Relaxed structures: P4/nmm AgLaOS(001) on R3m BaTiO3(11-20)

4 cells of AgLaOS(001) on 3 of BaTiO3(11-20), with [110] along [1-102]; the film is strained by +4.8% and −1.2% in the plane and −2.0% along its normal. The learned potential PET-MAD placed the film on the substrate, for up to three pairs of terminations. DFT then relaxed up to 6 Å on each side of the interface, with the rest of the substrate held and the rest of the film rigid, and the same atoms of each slab alone.

The interface (16 Ag, 21 Ba, 16 La, 79 O, 16 S and 21 Ti atoms), relaxed in r2SCAN+rVV10:
169
Lattice="0.0153 5.6645 0 -12.0047 0 0 0 0 51.2" pbc="T T F"
O -10.03 4.232 6.663
O -6.028 4.232 6.663
O -2.026 4.232 6.663
Ba -8.007 5.642 7.695
Ba -4.006 5.642 7.695
Ba -0.004 5.642 7.695
O -8.044 2.667 7.838
O -4.043 2.667 7.838
O -0.041 2.667 7.838
Ti -10 3.031 7.918
Ti -5.999 3.031 7.918
Ti -1.997 3.031 7.918
O -10.047 1.244 9.179
O -6.046 1.244 9.179
O -2.044 1.244 9.179
O -10.034 4.158 9.329
O -6.033 4.158 9.329
O -2.031 4.158 9.329
Ti -9.947 0.079 10.636
Ti -5.945 0.079 10.636
Ti -1.943 0.079 10.636
O -8.064 5.612 10.64
O -4.062 5.612 10.64
O -0.061 5.612 10.64
Ba -7.998 2.823 10.693
Ba -3.997 2.823 10.693
Ba 0.005 2.823 10.693
O -10.043 1.338 12.058
O -6.042 1.338 12.058
O -2.04 1.338 12.058
O -10.036 4.17 12.093
O -6.034 4.17 12.093
O -2.032 4.17 12.093
O -8.064 2.771 13.489
O -4.062 2.771 13.489
O -0.06 2.771 13.489
Ti -9.958 2.886 13.489
Ti -5.956 2.886 13.489
Ti -1.955 2.886 13.489
Ba -7.99 5.661 13.489
Ba -3.989 5.661 13.489
Ba 0.013 5.661 13.489
O -10.043 1.338 14.92
O -6.042 1.338 14.92
O -2.04 1.338 14.92
O -10.036 4.17 14.885
O -6.034 4.17 14.885
O -2.032 4.17 14.885
Ti -9.966 0.054 16.316
Ti -5.964 0.054 16.316
Ti -1.962 0.054 16.316
Ba -7.998 2.829 16.316
Ba -3.997 2.829 16.316
Ba 0.005 2.829 16.316
O -8.056 5.604 16.316
O -4.054 5.604 16.316
O -0.053 5.604 16.316
O -10.043 1.338 17.711
O -6.042 1.338 17.711
O -2.04 1.338 17.711
O -10.036 4.17 17.747
O -6.034 4.17 17.747
O -2.032 4.17 17.747
O -8.064 2.771 19.142
O -4.062 2.771 19.142
O -0.06 2.771 19.142
Ti -9.958 2.886 19.142
Ti -5.956 2.886 19.142
Ti -1.955 2.886 19.142
Ba -7.99 5.661 19.142
Ba -3.989 5.661 19.142
Ba 0.013 5.661 19.142
O -10.04 4.165 20.523
O -6.034 4.161 20.501
O -2.028 4.173 20.522
O -10.047 1.345 20.625
O -6.045 1.347 20.626
O -2.038 1.352 20.605
Ba -7.996 2.804 21.941
Ba -4.011 2.818 21.921
Ba 0.003 2.807 21.913
Ti -9.92 0.055 22.004
Ti -5.946 0.074 22.035
Ti -1.95 0.063 21.983
O -8.071 5.591 21.969
O -4.06 5.608 21.995
O -0.071 5.609 22.006
O -6.043 4.107 23.234
O -10.052 4.127 23.297
O -2.021 4.156 23.294
O -10.016 1.205 23.513
O -6.07 1.207 23.506
O -2.05 1.227 23.476
Ti -10.028 2.941 24.64
Ti -1.999 2.946 24.619
O -0.033 2.647 24.692
O -4.072 2.698 24.694
Ti -5.993 3.022 24.657
O -8.028 2.707 24.794
Ba -0.025 5.608 24.959
Ba -3.963 0.003 25.054
Ba -8.076 0.004 25.263
O -5.987 4.289 25.903
O -10.065 4.088 26.004
O -2.026 4.073 25.984
Ag -2.458 2.526 27.519
Ag -8.635 2.951 27.474
Ag -5.181 4.67 28.029
Ag -11.073 4.739 28.132
S -9.408 0.743 28.447
S -3.548 0.653 28.58
S -6.817 3.247 29.109
S -0.689 3.286 29.131
La -6.928 0.379 30.566
La -0.92 0.371 30.578
La -9.885 3.164 30.639
La -3.895 3.186 30.628
O -11.374 1.77 31.806
O -8.386 1.782 31.812
O -5.374 1.782 31.794
O -2.39 1.792 31.796
O -11.371 4.637 31.803
O -8.393 4.638 31.791
O -5.369 4.637 31.783
O -2.396 4.638 31.794
La -9.893 0.373 32.995
La -3.891 0.373 32.995
La -6.884 3.206 32.995
La -0.882 3.206 32.995
S -6.891 0.368 34.516
S -0.888 0.368 34.516
S -9.884 3.2 34.516
S -3.882 3.2 34.516
Ag -11.39 1.789 36.214
Ag -8.387 1.791 36.216
Ag -5.388 1.789 36.214
Ag -2.384 1.791 36.216
Ag -11.38 4.623 36.216
Ag -8.382 4.622 36.214
Ag -5.378 4.623 36.216
Ag -2.379 4.622 36.214
S -9.89 0.37 37.915
S -3.888 0.37 37.915
S -6.881 3.202 37.915
S -0.879 3.202 37.915
La -6.894 0.371 39.441
La -0.891 0.371 39.441
La -9.887 3.203 39.441
La -3.885 3.203 39.441
O -8.392 1.786 40.635
O -2.39 1.786 40.635
O -11.385 4.618 40.635
O -5.383 4.618 40.635
O -11.394 1.788 40.659
O -5.391 1.788 40.659
O -8.385 4.62 40.659
O -2.382 4.62 40.659
La -9.892 0.375 41.812
La -3.89 0.375 41.812
La -6.884 3.207 41.812
La -0.881 3.207 41.812
S -6.904 0.366 43.47
S -0.901 0.366 43.47
S -9.897 3.198 43.47
S -3.895 3.198 43.47
Ag -11.391 1.772 44.591
Ag -5.388 1.772 44.591
Ag -8.382 4.604 44.591
Ag -2.38 4.604 44.591

The strained slab of P4/nmm AgLaOS(001) alone (16 Ag, 16 La, 16 O and 16 S atoms), relaxed in r2SCAN+rVV10:
64
Lattice="0.0153 5.6645 0 -12.0047 0 0 0 0 30.24" pbc="T T F"
Ag -8.361 1.906 6.747
Ag -2.359 1.906 6.747
Ag -11.355 4.738 6.747
Ag -5.352 4.738 6.747
S -9.87 0.494 7.873
S -3.867 0.494 7.873
S -6.861 3.326 7.873
S -0.858 3.326 7.873
La -6.872 0.492 9.503
La -0.87 0.492 9.503
La -9.866 3.325 9.503
La -3.863 3.325 9.503
O -11.37 1.908 10.714
O -8.368 1.908 10.688
O -5.367 1.908 10.714
O -2.366 1.908 10.688
O -11.362 4.74 10.688
O -8.361 4.74 10.714
O -5.359 4.74 10.688
O -2.359 4.74 10.714
La -9.873 0.493 11.897
La -3.871 0.493 11.897
La -6.864 3.325 11.897
La -0.862 3.325 11.897
S -6.871 0.487 13.418
S -0.868 0.487 13.418
S -9.864 3.319 13.418
S -3.862 3.319 13.418
Ag -11.37 1.909 15.116
Ag -8.367 1.91 15.117
Ag -5.368 1.909 15.116
Ag -2.364 1.91 15.117
Ag -11.36 4.742 15.117
Ag -8.362 4.741 15.116
Ag -5.358 4.742 15.117
Ag -2.359 4.741 15.116
S -9.87 0.489 16.817
S -3.868 0.489 16.817
S -6.861 3.321 16.817
S -0.859 3.321 16.817
La -6.874 0.49 18.343
La -0.871 0.49 18.343
La -9.867 3.322 18.343
La -3.865 3.322 18.343
O -8.372 1.905 19.537
O -2.37 1.905 19.537
O -11.366 4.737 19.537
O -5.363 4.737 19.537
O -11.374 1.907 19.561
O -5.371 1.907 19.561
O -8.365 4.739 19.561
O -2.363 4.739 19.561
La -9.873 0.494 20.714
La -3.87 0.494 20.714
La -6.864 3.326 20.714
La -0.861 3.326 20.714
S -6.884 0.485 22.372
S -0.881 0.485 22.372
S -9.877 3.317 22.372
S -3.875 3.317 22.372
Ag -11.371 1.891 23.493
Ag -5.368 1.891 23.493
Ag -8.362 4.723 23.493
Ag -2.36 4.723 23.493
